Relaxed surfaces of Ag2HgSiSeS3 (Cm)

Miller indices refer to the conventional cell with roughly a = 8.0 Å, b = 7.9 Å, c = 7.1 Å, beta = 124.0°. A slab's termination, or an adsorbate's site, needn't be the most stable one. Unless it was free, the lattice is the bulk crystal's, which may come from another functional.

A (010) slab with H added as an adsorbate (Ag6HHg3S9Se3Si3, net moment 0.6 μB), relaxed in r2SCAN with the first 14 atoms held:
25
Lattice="7.0452 0 0 -2.5325 6.656 0 0 0 25.8278" pbc="T T F"
S 2.555 0.891 5.862
Ag 0.335 0.603 6.546
Se 1.256 4.487 7.313
Si 3.425 0.15 7.574
S 5.406 0.981 7.779
Hg -0.887 3.592 8.25
S 2.367 0.649 9.411
Ag 4.442 6.547 9.443
Ag 1.951 3.177 9.54
S 4.468 4.027 10.004
Hg 3.5 0.042 11.664
Se 5.935 1.083 11.664
Si 5.664 3.358 11.664
S 0.656 4.022 11.664
S 4.509 4.026 13.318
Ag 2.06 3.221 13.655
Ag 4.399 6.555 13.82
S 2.392 0.631 13.967
Si 1.036 6.599 15.611
S 5.457 0.908 15.753
Hg -1.388 3.656 15.755
Se 1.333 4.374 15.942
Ag 4.715 6.11 16.623
H 2.194 1.753 17.095
S 2.415 0.461 17.421

A (010) slab with H added as an adsorbate (Ag6HHg3S9Se3Si3, net moment 0.6 μB), relaxed in r2SCAN with the first 14 atoms held:
25
Lattice="7.0452 0 0 -2.5325 6.656 0 0 0 25.8278" pbc="T T F"
S 2.555 0.891 5.862
Ag 0.335 0.603 6.546
Se 1.256 4.487 7.313
Si 3.425 0.15 7.574
S 5.406 0.981 7.779
Hg -0.887 3.592 8.25
S 2.367 0.649 9.411
Ag 4.442 6.547 9.443
Ag 1.951 3.177 9.54
S 4.468 4.027 10.004
Hg 3.5 0.042 11.664
Se 5.935 1.083 11.664
Si 5.664 3.358 11.664
S 0.656 4.022 11.664
S 4.527 4.063 13.313
Ag 2.259 2.96 13.355
Ag 4.276 6.59 13.886
S 2.302 0.522 13.954
Se 1.073 4.317 15.513
Si 3.37 0.01 15.756
S 5.338 0.862 15.789
Hg 5.142 3.615 15.99
Ag -2.303 6.327 16.707
H 1.594 4.103 16.872
S 2.378 0.405 17.514

A (010) slab with H added as an adsorbate (Ag6HHg3S9Se3Si3, net moment 0.2 μB), relaxed in r2SCAN with the first 14 atoms held:
25
Lattice="7.0452 0 0 -2.5325 6.656 0 0 0 25.8278" pbc="T T F"
S 2.555 0.891 5.862
Ag 0.335 0.603 6.546
Se 1.256 4.487 7.313
Si 3.425 0.15 7.574
S 5.406 0.981 7.779
Hg -0.887 3.592 8.25
S 2.367 0.649 9.411
Ag 4.442 6.547 9.443
Ag 1.951 3.177 9.54
S 4.468 4.027 10.004
Hg 3.5 0.042 11.664
Se 5.935 1.083 11.664
Si 5.664 3.358 11.664
S 0.656 4.022 11.664
S 4.598 3.945 13.373
Ag 2.181 3.15 13.584
Ag 4.395 6.384 13.833
S 2.311 0.624 13.869
S 5.367 0.972 15.375
Si 3.487 0.017 15.626
Se 1.196 4.389 15.749
Hg -1.24 4.068 16.351
Ag 0.279 0.512 16.64
H 4.295 3.95 16.93
S 2.527 0.647 17.366

A (010) slab with H added as an adsorbate (Ag6HHg3S9Se3Si3, net moment 0.9 μB), relaxed in r2SCAN with the first 14 atoms held:
25
Lattice="7.0452 0 0 -2.5325 6.656 0 0 0 25.8278" pbc="T T F"
S 2.555 0.891 5.862
Ag 0.335 0.603 6.546
Se 1.256 4.487 7.313
Si 3.425 0.15 7.574
S 5.406 0.981 7.779
Hg -0.887 3.592 8.25
S 2.367 0.649 9.411
Ag 4.442 6.547 9.443
Ag 1.951 3.177 9.54
S 4.468 4.027 10.004
Hg 3.5 0.042 11.664
Se 5.935 1.083 11.664
Si 5.664 3.358 11.664
S 0.656 4.022 11.664
S 4.593 3.953 13.374
Ag 2.167 3.211 13.551
Ag 4.481 6.426 13.728
S 2.344 0.646 13.891
S 5.364 0.677 15.551
Se 0.967 4.208 15.626
Si 0.829 6.444 15.61
Hg 4.971 2.992 16.204
Ag -2.288 6.389 16.708
H 4.551 4.425 16.928
S 2.467 0.343 17.401

A (010) slab with H added as an adsorbate (Ag6HHg3S9Se3Si3), relaxed in r2SCAN with the first 14 atoms held:
25
Lattice="7.0452 0 0 -2.5325 6.656 0 0 0 25.8278" pbc="T T F"
S 2.555 0.891 5.862
Ag 0.335 0.603 6.546
Se 1.256 4.487 7.313
Si 3.425 0.15 7.574
S 5.406 0.981 7.779
Hg -0.887 3.592 8.25
S 2.367 0.649 9.411
Ag 4.442 6.547 9.443
Ag 1.951 3.177 9.54
S 4.468 4.027 10.004
Hg 3.5 0.042 11.664
Se 5.935 1.083 11.664
Si 5.664 3.358 11.664
S 0.656 4.022 11.664
S 4.709 3.931 13.458
Ag 4.562 6.409 13.607
S 2.28 1.052 13.696
Ag 2.166 3.677 13.688
Hg -0.169 3.254 15.405
Si 2.669 0.219 15.603
Se 1.771 5.301 15.813
Ag 5.934 0.814 16.106
S 3.688 1.918 16.623
S -1.598 6.227 16.567
H 3.595 1.375 17.852
